Relaxed structures: P63/mmc Re(0001) on P-62m CaAgAs(10-10)

9 cells of Re(0001) on 2 of CaAgAs(10-10), with [2-1-10] along [1-213]; the film is strained by +3.3% and +0.5% in the plane and −1.2% along its normal. The learned potential PET-MAD placed the film on the substrate, for up to three pairs of terminations. DFT then relaxed up to 6 Å on each side of the interface, with the rest of the substrate held and the rest of the film rigid, and the same atoms of each slab alone.

The interface (Ag24As24Ca24Re54), relaxed in r2SCAN+rVV10:
126
Lattice="4.2642 7.1804 0 -4.2642 7.1804 0 0 0 50.4" pbc="T T F"
As 0.001 0.005 7.217
As 0.001 7.186 7.217
Ca -0.001 2.899 7.305
Ca -0.001 10.079 7.305
Ag -2.132 5.588 7.473
Ag 2.132 5.588 7.473
Ag -2.137 8.082 8.766
Ag 2.127 8.082 8.766
As -2.132 10.751 9.219
As 2.132 10.751 9.219
Ca -0.001 5.732 9.818
Ca -0.001 12.912 9.818
Ca -0.001 2.072 10.861
Ca -0.001 9.253 10.861
As -2.133 7.178 11.383
As 2.131 7.178 11.383
Ag -2.132 4.486 11.87
Ag 2.132 4.486 11.87
As 0 3.59 13.422
Ca 0 6.562 13.422
Ag -2.132 8.979 13.422
Ag 2.132 8.979 13.422
As 0 10.771 13.422
Ca 0 13.742 13.422
Ag -2.132 4.486 14.974
Ag 2.132 4.486 14.974
As -2.132 7.18 15.495
As 2.132 7.18 15.495
Ca 0 2.104 15.995
Ca 0 9.285 15.995
Ca 0 5.695 17.067
Ca 0 12.875 17.067
As -2.132 3.59 17.568
As 2.132 3.59 17.568
Ag -2.132 8.076 18.089
Ag 2.132 8.076 18.089
As 0 0 19.64
Ca 0 2.971 19.64
Ag -2.132 5.388 19.64
Ag 2.132 5.388 19.64
As 0 7.18 19.64
Ca 0 10.152 19.64
Ag -2.132 8.076 21.192
Ag 2.132 8.076 21.192
As -2.132 3.59 21.713
As 2.132 3.59 21.713
Ca 0 5.695 22.214
Ca 0 12.875 22.214
Ca 0 2.104 23.286
Ca 0 9.285 23.286
As -2.132 7.18 23.786
As 2.132 7.18 23.786
Ag -2.132 4.486 24.307
Ag 2.132 4.486 24.307
Ca 0.011 6.555 25.842
Ag -2.131 9.007 25.818
Ag 2.133 9.007 25.847
Ca -0.01 13.736 25.842
As 0.011 3.588 25.881
As -0.01 10.769 25.881
Ag -2.131 4.447 27.437
Ag 2.133 4.514 27.445
As -2.131 7.138 27.759
As 2.133 7.16 27.823
Ca 0.081 2.159 28.495
Ca -0.078 9.339 28.496
Ca -0.056 5.723 29.611
Ca 0.059 12.903 29.61
Ag 2.136 8.094 30.139
As 2.133 10.679 30.129
Ag -2.131 7.858 30.156
As 2.133 3.782 30.284
Re -0.747 2.257 32.344
Re -2.13 9.387 32.334
Re 0.75 9.438 32.345
Re 0.742 4.612 32.418
Re -2.13 4.684 32.362
Re -3.581 7.072 32.449
Re -0.682 7.072 32.449
Re -0.738 11.793 32.418
Re 2.133 6.94 32.495
Re 0.698 1.487 34.48
Re 2.134 3.845 34.479
Re -0.735 3.855 34.467
Re 0.697 6.242 34.529
Re 3.57 6.242 34.529
Re -2.131 6.263 34.496
Re 2.134 8.647 34.46
Re -0.695 8.667 34.48
Re 0.737 11.035 34.467
Re -0.71 2.211 36.759
Re -2.131 4.609 36.763
Re 0.711 4.597 36.761
Re -3.55 7.004 36.768
Re -0.711 7.004 36.768
Re 2.134 7.001 36.775
Re -2.131 9.392 36.768
Re 0.713 9.392 36.759
Re -0.708 11.777 36.761
Re 0.712 1.456 38.903
Re -0.709 3.85 38.903
Re 2.134 3.85 38.903
Re -2.131 6.243 38.903
Re 0.712 6.243 38.903
Re 3.555 6.243 38.903
Re -0.709 8.637 38.903
Re 2.134 8.637 38.903
Re 0.712 11.03 38.903
Re -0.711 2.238 41.147
Re -2.132 4.632 41.147
Re 0.711 4.632 41.147
Re -3.554 7.025 41.147
Re -0.711 7.025 41.147
Re 2.132 7.025 41.147
Re -2.132 9.419 41.147
Re 0.711 9.419 41.147
Re -0.711 11.812 41.147
Re 0.709 1.46 43.219
Re -0.713 3.853 43.219
Re 2.13 3.853 43.219
Re -2.134 6.247 43.219
Re 0.709 6.247 43.219
Re 3.552 6.247 43.219
Re -0.713 8.64 43.219
Re 2.13 8.64 43.219
Re 0.709 11.034 43.219

The strained slab of P63/mmc Re(0001) alone (Re54), relaxed in r2SCAN+rVV10:
54
Lattice="4.2642 7.1804 0 -4.2642 7.1804 0 0 0 24" pbc="T T F"
Re -0.704 2.248 6.612
Re -2.126 4.641 6.612
Re 0.717 4.641 6.612
Re -3.547 7.035 6.612
Re -0.704 7.035 6.612
Re 2.138 7.035 6.612
Re -2.126 9.428 6.612
Re 0.717 9.428 6.612
Re -0.704 11.822 6.612
Re 0.717 1.458 8.668
Re -0.705 3.851 8.668
Re 2.138 3.851 8.668
Re -2.126 6.245 8.668
Re 0.717 6.245 8.668
Re 3.56 6.245 8.668
Re -0.705 8.638 8.668
Re 2.138 8.638 8.668
Re 0.717 11.031 8.668
Re -0.705 2.236 10.947
Re -2.126 4.629 10.947
Re 0.717 4.629 10.947
Re -3.547 7.023 10.947
Re -0.705 7.023 10.947
Re 2.138 7.023 10.947
Re -2.126 9.416 10.947
Re 0.717 9.416 10.947
Re -0.705 11.81 10.947
Re 0.717 1.464 13.084
Re -0.705 3.858 13.084
Re 2.138 3.858 13.084
Re -2.126 6.251 13.084
Re 0.717 6.251 13.084
Re 3.56 6.251 13.084
Re -0.705 8.645 13.084
Re 2.138 8.645 13.084
Re 0.717 11.038 13.084
Re -0.706 2.247 15.328
Re -2.128 4.64 15.328
Re 0.715 4.64 15.328
Re -3.549 7.033 15.328
Re -0.706 7.033 15.328
Re 2.136 7.033 15.328
Re -2.128 9.427 15.328
Re 0.715 9.427 15.328
Re -0.706 11.82 15.328
Re 0.713 1.468 17.4
Re -0.708 3.861 17.4
Re 2.135 3.861 17.4
Re -2.129 6.255 17.4
Re 0.713 6.255 17.4
Re 3.556 6.255 17.4
Re -0.708 8.648 17.4
Re 2.135 8.648 17.4
Re 0.713 11.042 17.4

The interface (Ag24As24Ca24Re54), relaxed in r2SCAN+rVV10:
126
Lattice="4.2642 7.1804 0 -4.2642 7.1804 0 0 0 50.4" pbc="T T F"
Ag -2.136 8.409 7.113
Ag 2.128 8.409 7.113
As -2.13 3.754 7.341
As 2.134 3.754 7.341
Ca 0.002 5.638 7.709
Ca 0.002 12.818 7.709
Ca -0.003 2.271 8.939
Ca -0.003 9.451 8.939
As -2.133 7.157 9.384
As 2.131 7.157 9.384
Ag -2.136 4.495 9.936
Ag 2.128 4.495 9.936
Ca -0.001 6.577 11.442
Ca -0.001 13.757 11.442
As 0 3.614 11.518
Ag -2.131 8.998 11.462
Ag 2.133 8.998 11.462
As 0 10.794 11.518
Ag -2.132 4.486 12.992
Ag 2.132 4.486 12.992
As -2.132 7.18 13.513
As 2.132 7.18 13.513
Ca 0 2.104 14.014
Ca 0 9.285 14.014
Ca 0 5.695 15.085
Ca 0 12.875 15.085
As -2.132 3.59 15.586
As 2.132 3.59 15.586
Ag -2.132 8.076 16.107
Ag 2.132 8.076 16.107
As 0 0 17.659
Ca 0 2.971 17.659
Ag -2.132 5.388 17.659
Ag 2.132 5.388 17.659
As 0 7.18 17.659
Ca 0 10.152 17.659
Ag -2.132 8.076 19.211
Ag 2.132 8.076 19.211
As -2.132 3.59 19.732
As 2.132 3.59 19.732
Ca 0 5.695 20.232
Ca 0 12.875 20.232
Ca 0 2.104 21.304
Ca 0 9.285 21.304
As -2.132 7.18 21.804
As 2.132 7.18 21.804
Ag -2.132 4.486 22.325
Ag 2.132 4.486 22.325
As 0 3.59 23.877
Ca 0 6.562 23.877
Ag -2.132 8.979 23.877
Ag 2.132 8.979 23.877
As 0 10.771 23.877
Ca 0 13.742 23.877
Ag -2.132 4.486 25.429
Ag 2.132 4.486 25.429
As -2.128 7.168 25.971
As 2.129 7.168 25.971
Ca 0.001 2.078 26.399
Ca 0.001 9.277 26.416
Ca 0.001 5.686 27.543
Ca 0.001 12.9 27.581
As -2.152 10.713 27.95
As 2.154 10.713 27.95
Ag -2.082 7.966 28.637
Ag 2.084 7.966 28.636
Ca 0.001 2.75 29.923
Ca 0.001 10.28 29.918
Ag -1.904 5.196 30.034
Ag 1.907 5.196 30.034
As 0.002 7.409 30.332
As 0.002 14.101 30.34
Re 0.002 5.849 32.335
Re -1.436 8.365 32.406
Re 1.441 8.365 32.405
Re 0.003 1.174 32.518
Re -1.474 3.57 32.527
Re 1.479 3.57 32.526
Re -2.9 5.954 32.481
Re 2.906 5.954 32.481
Re 0.003 10.733 32.618
Re 0.003 7.548 34.471
Re 0.003 2.8 34.58
Re -1.415 5.193 34.556
Re 1.42 5.193 34.556
Re -2.84 7.565 34.558
Re 2.845 7.565 34.558
Re -1.433 9.929 34.59
Re 1.438 9.928 34.59
Re 0.003 12.371 34.6
Re 0.003 1.122 36.831
Re -1.426 3.519 36.843
Re 1.431 3.519 36.843
Re -2.832 5.912 36.834
Re 0.003 5.914 36.831
Re 2.838 5.912 36.834
Re -1.407 8.296 36.834
Re 1.412 8.296 36.834
Re 0.003 10.703 36.851
Re 0.003 2.768 38.976
Re -1.419 5.162 38.976
Re 1.424 5.162 38.976
Re -2.84 7.555 38.976
Re 0.003 7.555 38.976
Re 2.846 7.555 38.976
Re -1.419 9.949 38.976
Re 1.424 9.949 38.976
Re 0.003 12.342 38.976
Re 0.001 1.157 41.22
Re -1.42 3.55 41.22
Re 1.422 3.551 41.22
Re -2.842 5.944 41.22
Re 0.001 5.944 41.22
Re 2.844 5.944 41.22
Re -1.42 8.337 41.22
Re 1.422 8.337 41.22
Re 0.001 10.731 41.22
Re -0.001 2.772 43.292
Re -1.422 5.165 43.292
Re 1.421 5.165 43.292
Re -2.843 7.559 43.292
Re -0.001 7.559 43.292
Re 2.842 7.559 43.292
Re -1.422 9.952 43.292
Re 1.421 9.952 43.292
Re -0.001 12.346 43.292

The interface (Ag24As24Ca24Re54), relaxed in r2SCAN+rVV10:
126
Lattice="4.2642 7.1804 0 -4.2642 7.1804 0 0 0 50.4" pbc="T T F"
Ca -0.002 1.94 6.97
Ca -0.002 9.12 6.97
As -2.134 7.3 7.359
As 2.13 7.3 7.359
Ag -2.136 4.766 8.098
Ag 2.128 4.766 8.098
As -0.002 3.612 9.388
Ca -0.002 6.623 9.393
As -0.002 10.793 9.388
Ca -0.002 13.804 9.393
Ag -2.133 9.016 9.466
Ag 2.131 9.016 9.466
Ag -2.132 4.492 11.008
Ag 2.132 4.492 11.008
As -2.133 7.19 11.528
As 2.131 7.19 11.528
Ca 0 2.104 11.996
Ca 0 9.285 11.996
Ca 0 5.695 13.068
Ca 0 12.875 13.068
As -2.132 3.59 13.568
As 2.132 3.59 13.568
Ag -2.132 8.076 14.089
Ag 2.132 8.076 14.089
As 0 0 15.641
Ca 0 2.971 15.641
Ag -2.132 5.388 15.641
Ag 2.132 5.388 15.641
As 0 7.18 15.641
Ca 0 10.152 15.641
Ag -2.132 8.076 17.193
Ag 2.132 8.076 17.193
As -2.132 3.59 17.714
As 2.132 3.59 17.714
Ca 0 5.695 18.214
Ca 0 12.875 18.214
Ca 0 2.104 19.286
Ca 0 9.285 19.286
As -2.132 7.18 19.787
As 2.132 7.18 19.787
Ag -2.132 4.486 20.308
Ag 2.132 4.486 20.308
As 0 3.59 21.859
Ca 0 6.562 21.859
Ag -2.132 8.979 21.859
Ag 2.132 8.979 21.859
As 0 10.771 21.859
Ca 0 13.742 21.859
Ag -2.132 4.486 23.411
Ag 2.132 4.486 23.411
As -2.132 7.18 23.932
As 2.132 7.18 23.932
Ca 0 2.104 24.433
Ca 0 9.285 24.433
Ca 0.02 12.825 25.404
Ca -0.024 5.667 25.493
As 2.099 3.537 26.028
As -2.125 3.613 26.084
Ag 2.133 8.159 26.427
Ag -2.109 8.083 26.489
Ag 2.129 5.52 27.741
As 4.253 7.196 27.778
As 0.074 7.3 27.979
Ag -2.129 5.537 28.077
Ca -0.041 10.243 28.149
Ca -0.098 2.771 28.309
Ag -1.606 7.942 30.089
Ca 0.214 5.511 30.248
Ag 1.388 8.32 30.171
Ca -0.266 13.197 30.269
As -2.313 3.94 30.506
As -2.181 10.524 30.47
Re 0.608 2.265 32.539
Re -0.903 9.428 32.541
Re 1.993 9.418 32.58
Re -0.931 4.624 32.735
Re 2.007 4.661 32.705
Re -2.292 7.015 32.684
Re 0.514 7.133 32.715
Re 0.604 11.803 32.729
Re 3.371 7.153 32.787
Re 0.566 3.864 34.737
Re -2.29 8.674 34.697
Re 0.551 8.685 34.735
Re -0.857 1.525 34.76
Re -2.292 3.878 34.773
Re -3.714 6.277 34.784
Re -0.872 6.276 34.773
Re 1.961 6.276 34.791
Re -0.886 11.042 34.756
Re 0.56 2.222 37.037
Re -0.864 4.618 37.025
Re 1.975 4.619 37.025
Re -2.292 7.017 37.037
Re 0.548 7.005 37.036
Re 3.396 7.005 37.032
Re -0.865 9.396 37.034
Re 1.973 9.395 37.036
Re 0.549 11.797 37.028
Re -0.868 1.469 39.167
Re -2.289 3.862 39.167
Re 0.553 3.862 39.167
Re -3.711 6.255 39.167
Re -0.868 6.255 39.167
Re 1.975 6.255 39.167
Re -2.289 8.649 39.167
Re 0.553 8.649 39.167
Re -0.868 11.042 39.167
Re 0.552 2.251 41.411
Re -0.87 4.644 41.411
Re 1.973 4.644 41.411
Re -2.291 7.037 41.411
Re 0.552 7.037 41.411
Re 3.395 7.037 41.411
Re -0.87 9.431 41.411
Re 1.973 9.431 41.411
Re 0.552 11.824 41.411
Re -0.871 1.472 43.483
Re -2.293 3.865 43.483
Re 0.55 3.865 43.483
Re -3.714 6.259 43.483
Re -0.871 6.259 43.483
Re 1.971 6.259 43.483
Re -2.293 8.652 43.483
Re 0.55 8.652 43.483
Re -0.871 11.046 43.483
